Relaxed crystal structures

AuInP2 (C2221), relaxed in r2SCAN+rVV10:
{"group": "C222_1", "cell": {"a": 14.366, "b": 5.661, "c": 5.491}, "sites": [["In", "4a", 0.2408, 0, 0], ["Au", "4b", 0, 0.6507, 0.25], ["P", "8c", 0.1558, 0.6338, 0.1466]]}

AuInP2 (C2221), relaxed in r2SCAN:
{"group": "C222_1", "cell": {"a": 14.346, "b": 5.7, "c": 5.541}, "sites": [["In", "4a", 0.2411, 0, 0], ["Au", "4b", 0, 0.6496, 0.25], ["P", "8c", 0.1562, 0.6331, 0.1455]]}

KInP2 (C2221), relaxed in r2SCAN+rVV10:
{"group": "C222_1", "cell": {"a": 14.845, "b": 5.361, "c": 5.501}, "sites": [["In", "4a", 0.252, 0, 0], ["K", "4b", 0, 0.2146, 0.25], ["P", "8c", 0.1484, 0.6461, 0.1455]]}

KInP2 (P-421m), relaxed in r2SCAN+rVV10:
{"group": "P-42_1m", "cell": {"a": 5.556, "c": 7.693}, "sites": [["In", "2a", 0, 0, 0], ["K", "2b", 0, 0, 0.5], ["P", "4e", 0.141, 0.641, 0.1885]]}

CsInP2 (C2221), relaxed in r2SCAN+rVV10:
{"group": "C222_1", "cell": {"a": 15.721, "b": 5.521, "c": 5.581}, "sites": [["In", "4a", 0.2495, 0, 0], ["Cs", "4b", 0, 0.2162, 0.25], ["P", "8c", 0.158, 0.6404, 0.1445]]}

CsInP2 (P21), relaxed in r2SCAN+rVV10:
{"group": "P2_1", "cell": {"a": 5.574, "b": 5.585, "c": 8.037, "beta": 100.78}, "sites": [["In", "2a", 0.7549, 0.5, 0.0001], ["Cs", "2a", 0.732, 0.1257, 0.4073], ["P", "2a", 0.4398, 0.6386, 0.1806], ["P", "2a", 0.1617, 0.3588, 0.1835]]}

KInP2 (P21), relaxed in r2SCAN+rVV10:
{"group": "P2_1", "cell": {"a": 5.503, "b": 5.482, "c": 7.477, "beta": 99.04}, "sites": [["In", "2a", 0.7564, 0.5, -0.0007], ["K", "2a", 0.7104, 0.1268, 0.397], ["P", "2a", 0.4378, 0.6406, 0.1974], ["P", "2a", 0.1528, 0.3574, 0.2033]]}

KInP (C2/m), relaxed in r2SCAN+rVV10:
{"group": "C2/m", "cell": {"a": 11.141, "b": 4.116, "c": 8.049, "beta": 120.28}, "sites": [["In", "4i", 0.1471, 0, 0.0502], ["P", "4i", 0.8012, 0, 0.2412], ["K", "4i", 0.569, 0, 0.3652]]}

NaInP2 (P21), relaxed in r2SCAN+rVV10:
{"group": "P2_1", "cell": {"a": 5.39, "b": 5.353, "c": 7.027, "beta": 97.38}, "sites": [["In", "2a", 0.7568, 0.5, -0.0037], ["Na", "2a", 0.6978, 0.155, 0.4055], ["P", "2a", 0.438, 0.6426, 0.217], ["P", "2a", 0.1409, 0.3552, 0.2236]]}

TlInP2 (P-421m), relaxed in r2SCAN+rVV10:
{"group": "P-42_1m", "cell": {"a": 5.586, "c": 6.797}, "sites": [["Tl", "2c", 0, 0.5, 0.3906], ["In", "2a", 0, 0, 0], ["P", "4e", 0.1397, 0.6397, 0.7934]]}

CsInP2 (P-421m), relaxed in r2SCAN+rVV10:
{"group": "P-42_1m", "cell": {"a": 5.689, "c": 7.722}, "sites": [["Cs", "2c", 0, 0.5, 0.3802], ["In", "2a", 0, 0, 0], ["P", "4e", 0.1353, 0.6353, 0.8223]]}
